Relaxed point defects in Ca11Si9As16 (P1)

Each is one defect in a periodic cell, named by the atoms that it adds and removes. Nearby atoms may have rearranged, and its site needn't be the most stable one. Unless it was free, the lattice is the bulk crystal's, which may come from another functional.

One interstitial Si atom (As48Ca33Si28, charge +3, atomic moments summing to 0.5 μB), relaxed in r2SCAN:
109
Lattice="9.7833 -6.7796 0.0372 -11.5728 -6.787 -0.0237 -0.038 0.0327 -17.5772" pbc="T T T"
Ca -2.339 -3.503 -17.562
Ca 0.317 -10.281 -17.544
As -2.12 -8.556 -17.534
As 5.007 -8.566 -17.54
Ca -4.505 -6.775 -17.53
Ca 2.614 -6.792 -17.539
Ca 4.778 -3.503 -17.523
As 2.324 -1.798 -17.516
Ca -0.061 -0.009 -17.539
As -6.969 -5.1 -17.441
As 0.149 -5.109 -17.404
As 7.281 -5.088 -17.362
Si -3.555 -9.926 -16.323
Si 3.561 -9.935 -16.323
Si 0.879 -3.173 -16.319
Ca -7.977 -7.021 -15.387
Ca -0.85 -7.022 -15.369
As -5.405 -8.756 -15.316
As 1.717 -8.763 -15.308
Ca 6.262 -7.026 -15.349
As -0.953 -1.982 -15.303
As -0.636 -11.92 -15.113
As -3.303 -5.136 -15.127
As 3.818 -5.144 -15.113
Si -2.497 -10.628 -14.373
Si -5.175 -3.854 -14.394
Si 1.938 -3.876 -14.372
Si 1.053 -10.634 -14.024
Si -1.621 -3.856 -14.024
Si 5.503 -3.849 -14.025
As -6.87 -5.136 -13.285
As 0.242 -5.144 -13.263
As 7.375 -5.12 -13.256
As -1.83 -8.753 -13.076
As 5.267 -8.752 -13.052
As 2.585 -1.987 -13.087
Ca -4.421 -7.008 -13.049
Ca 2.687 -7.024 -13.034
Ca 0.015 -0.223 -13.036
Si 0.014 -9.932 -12.062
Si -2.684 -3.152 -12.071
Si 4.437 -3.151 -12.08
As -0.714 -11.869 -10.96
Ca -8.115 -6.843 -10.984
As -3.449 -5.076 -10.964
As 3.685 -5.083 -10.994
Ca -3.222 -10.251 -10.895
As -5.725 -8.548 -10.875
Ca -0.983 -6.759 -10.89
Ca 6.169 -6.672 -10.904
Ca -5.926 -3.472 -10.922
Ca 1.16 -3.495 -10.886
As 1.412 -8.546 -10.811
As -1.308 -1.744 -10.825
Ca -1.896 -13.486 -8.764
Ca -4.577 -6.763 -8.806
Ca 2.476 -6.606 -8.803
Ca 0.214 -10.211 -8.684
Ca -2.427 -3.466 -8.686
Ca 4.718 -3.495 -8.736
As -4.307 -11.781 -8.603
As -2.183 -8.486 -8.576
As -7.156 -5.192 -8.604
As 0.034 -5.052 -8.59
As 2.245 -1.779 -8.591
As 4.952 -8.36 -8.539
Si -7.783 -7.228 -7.523
Si -0.726 -6.95 -7.539
Si 6.559 -6.92 -7.49
Si -3.482 -9.783 -6.764
Si -6.107 -4.327 -6.695
Si 0.939 -2.822 -6.652
Si 3.606 -8.812 -6.627
As -5.845 -8.406 -6.56
As -1.43 -1.469 -6.511
As -0.923 -11.847 -6.371
As 1.235 -8.186 -6.435
As -3.719 -5.102 -6.394
As 3.527 -4.994 -6.381
Si -8.898 -6.425 -5.661
Si 5.438 -6.214 -5.588
Si -1.627 -6.423 -5.47
Si -5.175 -6.574 -5.238
Si 8.973 -6.317 -5.219
Si 1.854 -6.209 -5.238
As -7.081 -5.176 -4.662
As 4.676 -8.232 -4.536
As -0.012 -5.046 -4.451
As 7.126 -5.036 -4.466
As 1.99 -1.543 -4.464
As -2.428 -8.38 -4.429
Ca 0.139 -10.034 -4.252
Ca -2.461 -3.292 -4.319
Ca 4.633 -3.242 -4.244
Si 2.838 -7.06 -3.326
Si 0.199 -0.324 -3.324
Si -4.169 -7.168 -3.248
As -3.462 -5.182 -2.256
As -0.779 -11.978 -2.227
As 3.67 -5.187 -2.222
Ca -3.266 -10.277 -2.079
As -5.685 -8.49 -2.108
As 1.474 -8.508 -2.144
Ca -0.968 -6.779 -2.061
Ca -5.925 -3.508 -2.113
Ca 1.169 -3.505 -2.074
As -1.242 -1.71 -2.148
Ca -8.137 -6.817 -2.013
Ca 6.189 -6.697 -2.002

One interstitial Si atom (As48Ca33Si28, charge -1, atomic moments summing to 0.4 μB), loosely relaxed in r2SCAN:
109
Lattice="9.7833 -6.7796 0.0372 -11.5728 -6.787 -0.0237 -0.038 0.0327 -17.5772" pbc="T T T"
Ca -4.51 -6.769 -17.571
As -2.129 -8.557 -17.531
As 4.996 -8.568 -17.518
As -6.981 -5.101 -17.459
As 2.321 -1.772 -17.511
As 0.147 -5.104 -17.408
As 7.271 -5.087 -17.377
Si -3.569 -9.928 -16.327
Si 3.544 -9.947 -16.329
Si 0.879 -3.16 -16.331
Ca -7.984 -7.005 -15.391
Ca -0.863 -7.021 -15.369
As -5.42 -8.752 -15.315
As 1.707 -8.757 -15.306
Ca 6.257 -7.011 -15.346
As -0.962 -1.975 -15.313
As -0.652 -11.895 -15.122
As -3.321 -5.132 -15.148
As 3.803 -5.133 -15.123
Si -2.525 -10.619 -14.359
Si -5.199 -3.858 -14.394
Si 1.925 -3.858 -14.371
Si 1.031 -10.619 -14.008
Si -1.637 -3.853 -14.037
Si 5.485 -3.843 -14.014
As -6.89 -5.128 -13.268
As 0.227 -5.142 -13.271
As 7.358 -5.11 -13.234
As 5.247 -8.764 -13.061
As -1.854 -8.745 -13.058
As 2.586 -1.97 -13.098
Ca -4.428 -6.999 -13.037
Ca 2.691 -7.011 -13.007
Ca 0.025 -0.208 -13.028
Si -2.69 -3.155 -12.078
Si 4.425 -3.152 -12.062
Si -0.002 -9.918 -12.037
As -0.725 -11.859 -10.959
As -3.448 -5.079 -10.965
As 3.69 -5.087 -10.976
As -5.719 -8.542 -10.894
Ca -8.118 -6.815 -10.879
Ca 1.168 -3.484 -10.89
As -1.283 -1.755 -10.884
Ca -3.227 -10.253 -10.801
As 1.399 -8.518 -10.815
Ca -0.991 -6.753 -10.817
Ca 6.157 -6.732 -10.844
Ca -5.939 -3.471 -10.845
Ca -4.533 -6.816 -8.727
Ca 9.643 -6.683 -8.717
Ca 2.486 -6.608 -8.682
Ca -2.483 -3.39 -8.674
Ca 4.713 -3.433 -8.678
As 2.157 -1.786 -8.708
Ca 0.315 -10.234 -8.586
As 4.874 -8.355 -8.59
As -7.007 -5.238 -8.612
As 7.201 -5.055 -8.621
As 0.01 -4.955 -8.618
As -2.105 -8.475 -8.496
Si -7.766 -7.277 -7.605
Si 6.517 -6.964 -7.539
Si -0.657 -6.919 -7.453
Si 0.831 -3.016 -6.994
Si 2.592 -10.614 -6.607
As -1.44 -1.492 -6.558
Si -3.325 -9.603 -6.493
Si 4.685 -9.576 -6.5
As -5.665 -8.475 -6.515
As 1.175 -8.076 -6.528
As -0.88 -11.911 -6.353
As -3.542 -5.151 -6.346
As 3.535 -4.971 -6.326
Si -8.872 -6.555 -5.671
Si 5.415 -6.279 -5.6
Si -1.69 -6.359 -5.495
Si -5.139 -6.518 -5.316
Si 1.79 -6.191 -5.253
Si 8.99 -6.358 -5.227
As -7.051 -5.263 -4.658
As 7.13 -5.098 -4.464
Ca 0.279 -10.046 -4.388
As -2.332 -8.373 -4.399
As 4.663 -8.24 -4.421
As -0.087 -4.998 -4.428
Ca -2.536 -3.208 -4.36
As 2.019 -1.604 -4.375
Ca 4.662 -3.238 -4.251
Si -4.176 -7.151 -3.312
Si 2.815 -7.021 -3.328
Si 0.248 -0.339 -3.327
As -3.471 -5.178 -2.257
As -0.783 -11.941 -2.247
As 3.647 -5.144 -2.186
Ca -5.935 -3.476 -2.164
Ca -3.258 -10.285 -2.125
As -5.662 -8.48 -2.113
As 1.443 -8.495 -2.148
Ca -8.148 -6.804 -2.129
Ca -0.967 -6.762 -2.103
Ca 6.127 -6.75 -2.087
Ca 1.163 -3.476 -2.12
As -1.233 -1.689 -2.125
Ca 0.354 -10.302 -0.017
Ca 2.647 -6.819 0.015
Ca -2.297 -3.525 -0.021
Ca 4.812 -3.522 0.019
Ca -0.019 -0.014 -0.003

One interstitial As atom (As49Ca33Si27, charge +1), relaxed in r2SCAN:
109
Lattice="9.7833 -6.7796 0.0372 -11.5728 -6.787 -0.0237 -0.038 0.0327 -17.5772" pbc="T T T"
Ca -0.008 0 -17.562
As 5.027 -8.592 -17.518
Ca 2.645 -6.803 -17.53
As 2.377 -1.786 -17.517
As -6.93 -5.129 -17.438
As 0.195 -5.106 -17.386
As 7.307 -5.11 -17.398
Si -3.527 -9.95 -16.36
Si 3.578 -9.967 -16.327
Si 0.926 -3.155 -16.33
Ca -7.934 -7.021 -15.401
Ca -0.829 -7.041 -15.386
Ca 6.285 -7.021 -15.373
As -5.37 -8.763 -15.345
As 1.74 -8.78 -15.308
As -0.929 -1.982 -15.333
As -3.28 -5.159 -15.161
As -0.611 -11.917 -15.126
As 3.838 -5.139 -15.121
Si -2.481 -10.63 -14.393
Si -5.166 -3.902 -14.414
Si 1.975 -3.846 -14.376
Si -1.601 -3.861 -14.067
Si 1.064 -10.638 -14.008
Si 5.528 -3.845 -14.04
As -6.858 -5.152 -13.281
As 0.273 -5.12 -13.289
As 7.39 -5.124 -13.276
As -1.826 -8.751 -13.085
As 5.254 -8.793 -13.107
Ca -4.401 -7.021 -13.057
As 2.644 -1.956 -13.105
Ca 0.052 -0.223 -13.069
Ca 2.679 -7.019 -13.036
Si -0.001 -9.931 -12.053
Si -2.658 -3.156 -12.119
Si 4.478 -3.144 -12.083
Ca 6.121 -6.871 -11.073
As -0.78 -11.871 -10.988
As -3.398 -5.076 -11.018
As 3.711 -5.082 -11.017
Ca -3.28 -10.245 -10.916
As -5.715 -8.526 -10.861
Ca -8.106 -6.749 -10.893
Ca -0.887 -6.633 -10.901
Ca -5.943 -3.497 -10.883
Ca 1.257 -3.432 -10.911
As -1.25 -1.762 -10.909
As 1.382 -8.535 -10.803
Ca -4.638 -6.561 -8.818
Ca 2.63 -6.695 -8.748
Ca 9.599 -6.683 -8.704
As 6.742 -5.446 -8.704
Ca -2.339 -3.469 -8.737
Ca 4.689 -3.414 -8.686
Ca 0.109 -10.244 -8.631
As -2.051 -8.092 -8.598
As -7.108 -5.031 -8.602
As 0.259 -4.879 -8.601
As 2.281 -1.674 -8.586
As 4.907 -8.64 -8.517
As -3.108 -10.743 -8.06
Si -7.791 -6.961 -7.554
Si -0.468 -6.763 -7.488
Si 6.448 -7.321 -7.378
Si -3.467 -8.855 -6.799
Si 1.028 -2.929 -6.778
Si 3.536 -9.591 -6.625
As -5.807 -8.204 -6.473
As 1.262 -8.204 -6.495
As -1.316 -1.564 -6.491
As -3.542 -4.978 -6.368
As -0.752 -11.994 -6.313
As 3.611 -5.106 -6.338
Si -1.641 -6.213 -5.577
Si -8.716 -6.463 -5.476
Si 5.436 -6.431 -5.503
Si 9.058 -6.369 -5.214
Si 1.908 -6.307 -5.201
Si -5.208 -6.226 -5.244
As -2.412 -8.303 -4.64
As 7.154 -5.162 -4.482
As 4.653 -8.383 -4.421
As -7.083 -5.099 -4.448
As 0.039 -5.077 -4.399
As 2.097 -1.626 -4.383
Ca 0.267 -10.08 -4.311
Ca 4.723 -3.314 -4.26
Ca -2.422 -3.231 -4.254
Si -4.203 -7.114 -3.364
Si 2.909 -7.131 -3.283
Si 0.299 -0.371 -3.322
As -3.395 -5.221 -2.258
As -0.742 -11.978 -2.237
As -5.593 -8.523 -2.16
As 3.704 -5.209 -2.195
Ca -3.233 -10.347 -2.14
As 1.459 -8.513 -2.107
Ca -8.053 -6.819 -2.101
Ca 6.176 -6.795 -2.069
Ca -5.907 -3.525 -2.121
Ca 1.243 -3.494 -2.087
As -1.163 -1.715 -2.1
Ca -0.897 -6.737 -2.021
Ca 0.396 -10.343 0.006
As -2.041 -8.623 0.005
Ca -4.425 -6.843 -0.006
Ca -2.261 -3.544 -0.005
Ca 4.852 -3.549 0.02

One interstitial As atom (As49Ca33Si27, charge +3), relaxed in r2SCAN:
109
Lattice="9.7833 -6.7796 0.0372 -11.5728 -6.787 -0.0237 -0.038 0.0327 -17.5772" pbc="T T T"
Ca -4.493 -6.756 -17.574
Ca 2.626 -6.78 -17.557
Ca -0.043 0.015 -17.558
As -6.964 -5.088 -17.473
Ca 4.798 -3.48 -17.539
As 2.335 -1.79 -17.525
As 0.158 -5.107 -17.425
As 7.302 -5.061 -17.382
Si -3.536 -9.902 -16.345
Si 3.567 -9.929 -16.342
Si 0.889 -3.171 -16.339
Ca -7.961 -7.005 -15.413
Ca -0.841 -7.016 -15.393
Ca 6.277 -7.011 -15.373
As 1.726 -8.754 -15.328
As -5.389 -8.736 -15.34
As -0.943 -1.978 -15.334
As -3.292 -5.132 -15.156
As -0.623 -11.904 -15.138
As 3.838 -5.134 -15.135
Si -2.482 -10.612 -14.393
Si -5.163 -3.852 -14.417
Si 1.956 -3.871 -14.397
Si -1.604 -3.854 -14.057
Si 5.52 -3.832 -14.051
Si 1.064 -10.625 -14.041
As -4.184 -11.89 -13.307
As -6.86 -5.133 -13.309
As 0.261 -5.14 -13.293
As 5.289 -8.754 -13.074
As -1.819 -8.742 -13.085
Ca -4.406 -6.998 -13.072
Ca 2.706 -7.023 -13.054
As 2.605 -1.977 -13.122
Ca 0.018 -0.222 -13.077
Si 0.024 -9.929 -12.077
Si -2.657 -3.159 -12.1
Si 4.461 -3.131 -12.102
As -0.736 -11.879 -11.009
Ca -8.145 -6.837 -11.005
As -3.417 -5.083 -10.996
As 3.71 -5.072 -11.027
Ca -5.9 -3.49 -10.951
Ca -3.224 -10.254 -10.904
As -5.716 -8.51 -10.889
Ca -0.936 -6.756 -10.919
Ca 6.188 -6.677 -10.935
Ca 1.186 -3.48 -10.931
As -1.292 -1.743 -10.86
As 1.44 -8.563 -10.815
Ca -4.388 -6.819 -8.796
Ca 9.672 -6.714 -8.76
Ca 2.505 -6.567 -8.834
Ca 4.766 -3.481 -8.765
Ca 0.266 -10.328 -8.737
As -6.878 -5.355 -8.697
As 0.072 -5.009 -8.653
Ca -2.412 -3.463 -8.715
As -2.049 -8.535 -8.553
As 7.262 -5.04 -8.622
As 2.264 -1.792 -8.623
As 4.927 -8.416 -8.53
Si -7.728 -7.272 -7.562
Si -0.635 -6.917 -7.584
Si 6.555 -6.936 -7.528
As 2.395 -10.762 -6.721
Si -3.397 -9.655 -6.675
Si 0.916 -2.834 -6.703
Si 3.587 -8.733 -6.629
As -5.767 -8.389 -6.55
As -1.428 -1.487 -6.543
As -0.893 -11.898 -6.379
As 1.241 -7.991 -6.366
As -3.516 -5.09 -6.405
As 3.583 -4.937 -6.406
Si -8.886 -6.525 -5.675
Si -1.65 -6.326 -5.576
Si 5.457 -6.201 -5.618
Si -5.094 -6.461 -5.353
Si 8.985 -6.345 -5.244
Si 1.873 -6.044 -5.209
As -7.043 -5.231 -4.691
As 4.652 -8.21 -4.552
As -2.387 -8.315 -4.505
As 7.148 -5.067 -4.467
As -0.053 -4.965 -4.459
As 1.98 -1.609 -4.466
Ca -6.9 -10.01 -4.284
Ca 0.165 -10.038 -4.316
Ca -2.476 -3.224 -4.316
Si -4.182 -7.119 -3.338
Si 2.839 -6.995 -3.333
Si 0.211 -0.328 -3.34
As -0.776 -11.959 -2.263
As -3.453 -5.164 -2.289
As 1.48 -8.482 -2.188
As -5.67 -8.446 -2.155
As 3.703 -5.154 -2.21
Ca -3.257 -10.253 -2.116
Ca -0.958 -6.75 -2.102
Ca -5.915 -3.487 -2.126
Ca 1.177 -3.494 -2.082
As -1.228 -1.689 -2.134
Ca -8.164 -6.826 -2.016
Ca 6.207 -6.679 -1.993
Ca 0.361 -10.297 0.002
As -2.069 -8.569 0.008
As 5.054 -8.591 0.023
Ca -2.29 -3.531 -0.006

One interstitial As atom (As49Ca33Si27, charge -1), loosely relaxed in r2SCAN:
109
Lattice="9.7833 -6.7796 0.0372 -11.5728 -6.787 -0.0237 -0.038 0.0327 -17.5772" pbc="T T T"
Ca -11.556 -6.747 -17.579
As -2.067 -8.535 -17.533
As 5.024 -8.536 -17.458
Ca -4.451 -6.727 -17.533
Ca 2.66 -6.74 -17.538
Ca -2.278 -3.433 -17.547
As 2.405 -1.735 -17.511
As -4.238 -11.852 -17.404
As -6.941 -5.082 -17.414
As 0.222 -5.045 -17.379
Si -3.501 -9.908 -16.324
Si 3.584 -9.931 -16.292
Si 0.956 -3.103 -16.316
Ca -7.919 -6.989 -15.375
Ca -0.805 -6.998 -15.353
As -5.351 -8.731 -15.315
As 1.755 -8.735 -15.273
Ca 6.316 -6.968 -15.321
As -0.894 -1.93 -15.295
As -0.601 -11.884 -15.103
As -3.257 -5.102 -15.134
As 3.862 -5.09 -15.115
Si -5.138 -3.836 -14.374
Si 1.992 -3.81 -14.355
Si -2.476 -10.604 -14.347
Si -6.023 -10.601 -14.029
Si 1.079 -10.605 -13.991
Si -1.567 -3.82 -14.035
As -6.836 -5.115 -13.275
As 0.299 -5.094 -13.258
As -4.165 -11.872 -13.225
As 5.306 -8.728 -13.055
As 2.653 -1.933 -13.066
As -1.822 -8.735 -13.038
Ca -4.37 -6.987 -13.045
Ca 2.745 -6.971 -13.004
Ca 0.071 -0.179 -13.017
Si -2.627 -3.124 -12.088
Si 4.498 -3.113 -12.055
Si 0.022 -9.91 -12.031
As -3.366 -5.069 -11.015
As 3.78 -5.06 -10.97
As -0.735 -11.833 -10.931
As -5.677 -8.491 -10.887
Ca -8.056 -6.724 -10.866
Ca -5.893 -3.485 -10.887
As -1.199 -1.753 -10.885
As 1.433 -8.507 -10.828
Ca 6.205 -6.769 -10.764
Ca -0.904 -6.702 -10.839
Ca 1.29 -3.446 -10.836
Ca -3.247 -10.25 -10.736
Ca -4.576 -6.62 -8.773
Ca 2.61 -6.676 -8.721
Ca 9.695 -6.744 -8.68
Ca -2.331 -3.471 -8.737
Ca 4.842 -3.423 -8.667
Ca 0.265 -10.204 -8.633
As 4.915 -8.606 -8.613
As -2.109 -8.365 -8.579
As -7.023 -4.989 -8.622
As 0.189 -4.992 -8.607
As 2.357 -1.694 -8.61
As 7.241 -5.19 -8.442
Si 6.558 -7.258 -7.569
Si -7.729 -6.973 -7.59
Si -0.533 -6.914 -7.499
Si -3.89 -9.51 -7.421
Si 3.567 -9.759 -6.767
Si 1.059 -2.952 -6.644
As 1.264 -8.216 -6.467
As -5.874 -8.12 -6.521
As -1.267 -1.656 -6.505
As -0.848 -11.917 -6.356
As 3.68 -5.102 -6.36
As -3.58 -4.929 -6.387
Si 5.411 -6.591 -5.656
Si -8.77 -6.376 -5.617
Si -1.628 -6.108 -5.613
Si 9.082 -6.462 -5.266
Si 1.945 -6.276 -5.236
Si -5.217 -6.218 -5.219
As -3.497 -9.932 -5.11
As 0.137 -4.882 -4.57
As -7.14 -5.024 -4.518
As 2.141 -1.572 -4.456
As 4.604 -8.431 -4.425
As 7.102 -5.504 -4.446
Ca -6.599 -10.066 -4.33
Ca 0.077 -9.977 -4.292
As -2.195 -7.92 -4.266
Ca -2.477 -3.171 -4.23
Si 2.935 -7.085 -3.296
Si -4.145 -6.944 -3.275
Si 0.334 -0.349 -3.336
As -0.731 -11.958 -2.219
Ca -8.028 -6.76 -2.163
As 3.753 -5.152 -2.217
Ca -3.219 -10.273 -2.141
Ca 3.832 -10.23 -2.086
As -5.56 -8.407 -2.106
As 1.457 -8.428 -2.088
As -3.442 -5.036 -2.134
Ca 1.295 -3.443 -2.119
As -1.119 -1.691 -2.088
Ca 6.154 -6.824 -1.984
Ca -0.898 -6.603 -2.043
Ca 0.405 -10.286 0.014
Ca 4.891 -3.483 0.005

One interstitial As atom (As49Ca33Si27, charge -3), loosely relaxed in r2SCAN:
109
Lattice="9.7833 -6.7796 0.0372 -11.5728 -6.787 -0.0237 -0.038 0.0327 -17.5772" pbc="T T T"
Ca -11.557 -6.747 -17.574
Ca -4.425 -6.739 -17.571
As -2.052 -8.536 -17.529
As 5.045 -8.538 -17.456
As 2.404 -1.741 -17.493
As -6.909 -5.076 -17.405
As 0.226 -5.053 -17.381
As 7.328 -5.07 -17.399
Si -3.512 -9.911 -16.354
Si 3.59 -9.914 -16.294
Si 0.949 -3.11 -16.307
Ca -7.921 -6.989 -15.369
Ca -0.807 -6.973 -15.363
As -5.357 -8.727 -15.324
As 1.752 -8.717 -15.284
Ca 6.307 -6.966 -15.335
As -0.912 -1.937 -15.302
As -0.611 -11.877 -15.13
As -3.271 -5.086 -15.145
As 3.847 -5.077 -15.11
Si -2.496 -10.604 -14.379
Si -5.152 -3.82 -14.371
Si 1.968 -3.81 -14.335
Si -6.045 -10.582 -14.024
Si 1.062 -10.594 -14.014
Si -1.589 -3.813 -14.018
As -4.184 -11.873 -13.25
As -6.861 -5.103 -13.278
As 0.279 -5.081 -13.225
As -1.849 -8.716 -13.108
As 5.296 -8.713 -13.069
Ca -4.397 -6.951 -13.04
Ca 2.737 -6.952 -12.986
As 2.627 -1.93 -13.048
Ca 0.072 -0.177 -13.031
Si -7.088 -9.868 -12.06
Si -0.013 -9.893 -12.068
Si -2.662 -3.127 -12.068
As -0.776 -11.816 -10.969
As -3.406 -5.055 -10.986
As 1.401 -8.507 -10.88
As -5.701 -8.437 -10.871
As 3.768 -5.018 -10.938
Ca -5.938 -3.459 -10.894
As -1.212 -1.73 -10.92
Ca -3.268 -10.19 -10.847
Ca -0.97 -6.755 -10.85
Ca -8.114 -6.703 -10.787
Ca 6.197 -6.744 -10.783
Ca 1.248 -3.42 -10.724
As 4.76 -8.518 -8.762
Ca 0.189 -10.168 -8.681
Ca -4.607 -6.588 -8.673
Ca 2.518 -6.648 -8.714
As 0.043 -5.113 -8.667
Ca -2.373 -3.299 -8.651
As -2.264 -8.405 -8.559
Ca 9.531 -6.715 -8.644
As -7.077 -4.916 -8.61
As 7.088 -4.908 -8.566
Ca 4.678 -3.262 -8.588
As -9.292 -8.302 -8.542
Si 6.568 -7.245 -7.722
Si -0.624 -6.984 -7.48
Si -7.812 -6.856 -7.399
Si -2.919 -10.426 -7.244
Si 3.503 -9.766 -7.053
As -5.957 -8.083 -6.579
As 1.228 -8.246 -6.497
As -0.983 -11.759 -6.442
As 3.68 -5.125 -6.362
As -0.917 -1.805 -6.45
As -3.532 -4.931 -6.337
Si 1.302 -2.87 -6.262
Si 5.429 -6.645 -5.772
Si -1.609 -6.144 -5.557
Si -8.798 -6.248 -5.384
Si 9.171 -6.543 -5.297
Si -5.183 -6.277 -5.254
Si 1.968 -6.328 -5.25
As -3.877 -10.037 -5.081
As 7.141 -5.57 -4.52
As 0.202 -4.914 -4.547
Ca -6.763 -10.007 -4.361
As 4.714 -8.416 -4.38
As -7.013 -5.038 -4.44
Ca 0.249 -10.085 -4.295
As -2.159 -8.058 -4.34
Ca -2.407 -3.163 -4.266
As 2.242 -1.58 -4.298
Si 3.009 -7.104 -3.316
Si -4.086 -7.027 -3.335
Si 0.393 -0.315 -3.304
As -0.709 -11.934 -2.165
Ca -3.174 -10.264 -2.181
As -3.389 -5.097 -2.182
As 3.756 -5.142 -2.221
As -5.543 -8.437 -2.122
As 1.518 -8.44 -2.102
Ca -7.983 -6.741 -2.116
Ca -0.865 -6.648 -2.127
Ca -5.873 -3.449 -2.146
Ca 1.289 -3.449 -2.11
As -1.116 -1.658 -2.099
Ca 6.149 -6.817 -2.03
Ca 0.434 -10.266 -0.002
Ca 2.716 -6.771 0.017
Ca -2.23 -3.479 -0.013
Ca 4.897 -3.483 -0.022

One interstitial As atom (As49Ca33Si27, charge +2, atomic moments summing to 0.5 μB), relaxed in r2SCAN:
109
Lattice="9.7833 -6.7796 0.0372 -11.5728 -6.787 -0.0237 -0.038 0.0327 -17.5772" pbc="T T T"
As -2.097 -8.545 -17.563
Ca -4.485 -6.766 -17.577
Ca -0.032 0.012 -17.573
As -6.956 -5.093 -17.451
Ca 4.809 -3.486 -17.549
As 2.341 -1.794 -17.528
As 0.162 -5.108 -17.431
As 7.308 -5.075 -17.384
Si -3.536 -9.911 -16.35
Si 3.575 -9.931 -16.342
Si 0.893 -3.173 -16.345
Ca -7.96 -7.007 -15.41
Ca -0.838 -7.014 -15.395
Ca 6.276 -7.018 -15.378
As 1.729 -8.751 -15.333
As -5.386 -8.742 -15.337
As -0.943 -1.981 -15.34
As -3.293 -5.128 -15.154
As -0.626 -11.905 -15.145
As 3.834 -5.134 -15.139
Si -2.489 -10.617 -14.395
Si 1.951 -3.872 -14.397
Si -5.164 -3.846 -14.411
Si 1.062 -10.624 -14.051
Si -1.607 -3.851 -14.053
Si 5.516 -3.836 -14.05
As -4.189 -11.896 -13.304
As -6.862 -5.124 -13.304
As 0.256 -5.137 -13.285
As 5.287 -8.75 -13.067
As -1.829 -8.741 -13.096
Ca -4.412 -6.991 -13.066
Ca 2.708 -7.017 -13.055
As 2.601 -1.982 -13.119
Ca 0.013 -0.226 -13.079
Si 0.016 -9.924 -12.094
Si -2.66 -3.155 -12.093
Si 4.46 -3.136 -12.098
As -0.746 -11.878 -11.031
Ca -8.148 -6.836 -11.005
As -3.423 -5.076 -10.99
As 3.708 -5.071 -11.017
Ca -3.226 -10.247 -10.902
As -5.716 -8.515 -10.892
Ca -0.95 -6.752 -10.91
Ca 6.188 -6.674 -10.916
Ca -5.913 -3.482 -10.925
Ca 1.187 -3.476 -10.91
As -1.29 -1.742 -10.854
As 1.428 -8.546 -10.845
Ca -1.894 -13.49 -8.776
Ca 0.247 -10.294 -8.77
Ca -4.41 -6.807 -8.772
Ca 2.497 -6.572 -8.825
As -6.907 -5.369 -8.767
As 0.062 -5.015 -8.651
Ca -2.418 -3.46 -8.697
Ca 4.766 -3.467 -8.744
As -4.306 -11.809 -8.645
As -2.072 -8.521 -8.558
As 2.27 -1.778 -8.604
As 4.946 -8.392 -8.547
Si -0.635 -6.929 -7.578
Si -7.721 -7.245 -7.545
Si 6.561 -6.923 -7.529
As 2.355 -10.72 -6.883
Si -3.404 -9.653 -6.662
Si 3.565 -8.764 -6.687
Si 0.914 -2.822 -6.697
As -5.765 -8.361 -6.524
As -1.425 -1.479 -6.539
As -0.888 -11.89 -6.385
As 1.254 -7.986 -6.364
As -3.543 -5.09 -6.384
As 3.582 -4.934 -6.397
Si -8.846 -6.472 -5.635
Si -1.666 -6.33 -5.578
Si 5.451 -6.213 -5.616
Si -5.165 -6.411 -5.297
Si 8.996 -6.336 -5.245
Si 1.867 -6.04 -5.201
As 4.647 -8.229 -4.571
As -2.367 -8.323 -4.492
As -7.09 -5.289 -4.476
As 7.146 -5.072 -4.469
As -0.063 -4.966 -4.458
As 1.985 -1.603 -4.484
Ca 0.241 -10.069 -4.341
Ca -6.89 -10.005 -4.283
Ca -2.483 -3.228 -4.315
Si -4.177 -7.136 -3.339
Si 2.851 -7.006 -3.34
Si 0.228 -0.33 -3.348
As -0.753 -11.968 -2.264
As -3.449 -5.176 -2.28
As 1.483 -8.479 -2.184
As 3.709 -5.159 -2.213
Ca -3.228 -10.273 -2.123
As -5.628 -8.492 -2.133
Ca -0.956 -6.759 -2.116
Ca -5.934 -3.523 -2.148
Ca 1.183 -3.49 -2.101
As -1.22 -1.688 -2.14
Ca -8.11 -6.834 -2.04
Ca 6.203 -6.693 -2.014
Ca 0.373 -10.303 -0.008
As 5.054 -8.598 0.014
Ca 2.667 -6.816 0.009
Ca -2.289 -3.536 -0.019
